Relaxed crystal structures

Hg4OF6 (P63mc), relaxed in r2SCAN:
{"group": "P6_3mc", "cell": {"a": 7.768, "c": 6.041}, "sites": [["Hg", "2b", "1/3", "2/3", 0.485], ["Hg", "6c", 0.1823, 0.8177, 0.011], ["O", "2b", "1/3", "2/3", 0.1359], ["F", "6c", 0.1269, 0.8731, 0.4087], ["F", "6c", 0.4613, 0.5387, 0.7355]]}

Pb4OF6 (P42/nmc), relaxed in r2SCAN:
{"group": "P4_2/nmc", "origin": 2, "cell": {"a": 8.244, "c": 6.149}, "sites": [["Pb", "8g", 0.25, -0.0005, 0.0491], ["O", "2a", 0.75, 0.25, 0.75], ["F", "4d", 0.25, 0.25, 0.2515], ["F", "8f", 0.5093, 0.4907, 0.25]]}

Pb4OF6 (P-43m), relaxed in r2SCAN:
{"group": "P-43m", "cell": {"a": 5.908}, "sites": [["Pb", "4e", 0.2319, 0.2319, 0.2319], ["O", "1a", 0, 0, 0], ["F", "3d", 0.5, 0, 0], ["F", "3c", 0, 0.5, 0.5]]}

Pb4SF6 (P-43m), relaxed in r2SCAN:
{"group": "P-43m", "cell": {"a": 6.015}, "sites": [["Pb", "4e", 0.2549, 0.2549, 0.2549], ["S", "1a", 0, 0, 0], ["F", "3d", 0.5, 0, 0], ["F", "3c", 0, 0.5, 0.5]]}

Cd4SF6 (Fd-3m), relaxed in r2SCAN:
{"group": "Fd-3m", "origin": 2, "cell": {"a": 11.201}, "sites": [["Cd", "16c", 0, 0, 0], ["Cd", "16d", 0.5, 0.5, 0.5], ["S", "8b", 0.375, 0.375, 0.375], ["F", "48f", 0.3404, 0.125, 0.125]]}

Hg4OF6 (P42/nmc), relaxed in r2SCAN:
{"group": "P4_2/nmc", "origin": 2, "cell": {"a": 7.658, "c": 5.719}, "sites": [["Hg", "8g", 0.25, -0.0031, 0.0535], ["O", "2a", 0.75, 0.25, 0.75], ["F", "4d", 0.25, 0.25, 0.3633], ["F", "8f", 0.5357, 0.4643, 0.25]]}

Hg4SF6 (Fd-3m), relaxed in r2SCAN:
{"group": "Fd-3m", "origin": 2, "cell": {"a": 11.403}, "sites": [["Hg", "16c", 0, 0, 0], ["Hg", "16d", 0.5, 0.5, 0.5], ["S", "8b", 0.375, 0.375, 0.375], ["F", "48f", 0.345, 0.125, 0.125]]}

Hg4OF6 (P-43m), relaxed in r2SCAN:
{"group": "P-43m", "cell": {"a": 5.604}, "sites": [["Hg", "4e", 0.2284, 0.2284, 0.2284], ["O", "1a", 0, 0, 0], ["F", "3d", 0.5, 0, 0], ["F", "3c", 0, 0.5, 0.5]]}

Cd4OF6 (P-43m), relaxed in r2SCAN:
{"group": "P-43m", "cell": {"a": 5.457}, "sites": [["Cd", "4e", 0.2264, 0.2264, 0.2264], ["O", "1a", 0, 0, 0], ["F", "3d", 0.5, 0, 0], ["F", "3c", 0, 0.5, 0.5]]}

Hg4SF6 (P42/nmc), relaxed in r2SCAN:
{"group": "P4_2/nmc", "origin": 2, "cell": {"a": 7.963, "c": 5.797}, "sites": [["Hg", "8g", 0.25, 0.0067, 0.0283], ["S", "2a", 0.75, 0.25, 0.75], ["F", "4d", 0.25, 0.25, 0.3433], ["F", "8f", 0.5352, 0.4648, 0.25]]}

K4PbF6 (R-3c), relaxed in r2SCAN:
{"group": "R-3c", "cell": {"a": 10.591, "c": 13.122}, "sites": [["Pb", "6b", 0, 0, 0], ["K", "6a", 0, 0, 0.25], ["K", "18e", 0.3573, 0, 0.25], ["F", "36f", 0.1956, 0.0307, 0.1102]]}
